Relaxed surfaces of Y16N19Hf (P4mm)

Miller indices refer to the conventional cell with roughly a = 3.4 Å, c = 45.5 Å. A slab's termination, or an adsorbate's site, needn't be the most stable one. Unless it was free, the lattice is the bulk crystal's, which may come from another functional.

A (112) slab (5 Hf, 95 N and 80 Y atoms), relaxed in r2SCAN with the first 66 atoms held:
180
Lattice="4.852 0 0 0 45.6366 0 0 0 27.1475" pbc="T T F"
Y 0 11.471 11.428
N 2.426 11.528 11.434
N 0 36.136 11.625
Hf 2.426 36.126 11.624
Y 2.426 13.92 11.689
N 0 13.978 11.696
N 2.426 38.233 11.849
Y 0 38.466 11.874
Y 0 16.368 11.951
N 2.426 16.427 11.957
N 0 40.97 12.142
Y 2.426 18.815 12.213
N 0 18.878 12.219
N 0 42.082 12.261
Y 0 21.263 12.475
N 2.426 21.329 12.482
Y 0 44.634 12.534
N 2.426 44.749 12.546
Y 2.426 23.709 12.736
N 0 23.781 12.744
Y 2.426 1.422 12.793
N 0 1.46 12.797
Y 0 26.155 12.998
N 2.426 26.235 13.006
Y 0 3.866 13.054
N 2.426 3.928 13.061
Y 2.426 6.316 13.316
N 0 6.371 13.322
Y 2.426 28.601 13.259
N 0 28.694 13.269
Y 0 31.038 13.52
N 2.426 31.144 13.531
Y 0 8.764 13.578
N 2.426 8.821 13.584
Y 2.426 11.213 13.84
N 0 11.27 13.846
Y 2.426 33.509 13.784
N 0 33.67 13.801
Hf 0 35.868 14.036
N 2.426 35.878 14.037
Y 0 13.662 14.102
N 2.426 13.72 14.108
N 0 37.975 14.261
Y 2.426 38.208 14.286
Y 2.426 16.11 14.363
N 0 16.169 14.37
Y 0 18.558 14.625
N 2.426 18.62 14.632
N 2.426 40.712 14.554
N 2.426 41.824 14.673
Y 2.426 21.005 14.887
N 0 21.071 14.894
Y 2.426 44.377 14.946
N 0 44.492 14.958
Y 0 23.452 15.148
Y 0 1.164 15.205
N 2.426 1.202 15.209
N 2.426 23.523 15.156
Y 2.426 25.897 15.41
N 0 25.977 15.418
Y 2.426 3.608 15.466
N 0 3.67 15.473
Y 0 6.058 15.728
N 2.426 6.113 15.734
Y 0 28.343 15.671
N 2.426 28.436 15.681
Y 0 22.136 7.605
N 2.426 22.165 7.672
Y 0 45.377 7.836
N 2.426 45.409 7.877
N 0 2.024 8.048
Y 2.426 2.032 8.021
N 0 24.366 7.986
Y 2.426 24.382 7.963
Y 0 26.762 8.218
Y 0 4.451 8.262
N 2.426 4.505 8.304
N 2.426 26.832 8.253
Y 2.426 6.872 8.515
N 0 29.233 8.511
Y 2.426 29.163 8.471
N 0 6.919 8.559
Y 0 31.56 8.732
Y 0 9.306 8.778
N 2.426 9.367 8.828
N 2.426 31.661 8.775
Y 2.426 34.005 9.005
Y 2.426 11.742 9.053
N 0 11.8 9.103
N 0 34.165 9.052
Y 0 14.171 9.317
N 2.426 14.224 9.364
Hf 0 36.293 9.531
N 2.426 36.328 9.485
Y 2.426 16.611 9.583
N 0 16.662 9.628
N 0 38.354 9.555
Y 2.426 38.608 9.583
Y 0 18.986 9.845
N 0 21.539 9.843
N 2.426 19.033 9.893
Y 2.426 21.448 9.865
N 2.426 41.157 9.894
N 2.426 42.269 10.017
Y 2.426 44.915 10.112
N 0 45.06 10.085
Y 0 24.004 10.334
N 2.426 24.079 10.315
Y 0 1.741 10.415
N 2.426 1.777 10.374
N 0 26.487 10.547
N 0 4.212 10.602
Y 2.426 4.165 10.636
Y 2.426 26.453 10.591
Y 0 28.887 10.849
N 2.426 28.943 10.823
Y 0 6.604 10.892
N 2.426 6.647 10.868
N 0 9.081 11.132
Y 2.426 31.31 11.109
N 0 31.372 11.08
Y 2.426 9.038 11.156
Y 0 33.706 11.407
N 2.426 33.867 11.366
Y 2.426 30.779 15.926
N 0 8.539 16.021
Y 2.426 8.502 16.002
N 0 30.841 15.966
Y 0 33.178 16.118
N 2.426 33.352 16.175
Y 0 10.936 16.264
N 2.426 10.974 16.281
N 0 35.611 16.318
Hf 2.426 35.6 16.292
Y 2.426 13.383 16.524
N 0 13.431 16.556
N 2.426 37.754 16.626
Y 0 38.074 16.614
Y 0 15.822 16.775
N 2.426 15.855 16.796
N 0 40.525 16.923
N 0 41.642 17.078
Y 2.426 18.382 17.238
N 2.426 20.931 17.213
Y 0 44.235 17.244
N 2.426 44.376 17.223
N 0 18.429 17.252
Y 0 20.853 17.26
N 0 0.984 17.545
Y 2.426 23.235 17.519
N 0 23.309 17.489
Y 2.426 0.952 17.585
Y 0 3.382 17.839
N 2.426 3.458 17.802
Y 0 25.671 17.782
N 2.426 25.762 17.754
Y 2.426 28.108 18.04
N 0 28.202 18.024
Y 2.426 5.812 18.104
N 0 5.862 18.067
N 2.426 8.29 18.336
Y 0 30.526 18.299
N 2.426 30.645 18.277
Y 0 8.239 18.375
Hf 0 35.359 18.406
Y 2.426 33.012 18.519
N 0 33.18 18.498
N 2.426 35.367 18.478
N 0 10.722 18.596
Y 2.426 10.673 18.639
N 0 37.366 18.848
Y 0 13.08 18.896
N 2.426 13.103 18.853
Y 2.426 37.58 18.88
Y 2.426 15.492 19.147
N 0 15.559 19.12
N 2.426 40.185 19.146
N 2.426 41.286 19.276
N 2.426 17.746 19.424
Y 0 17.75 19.506
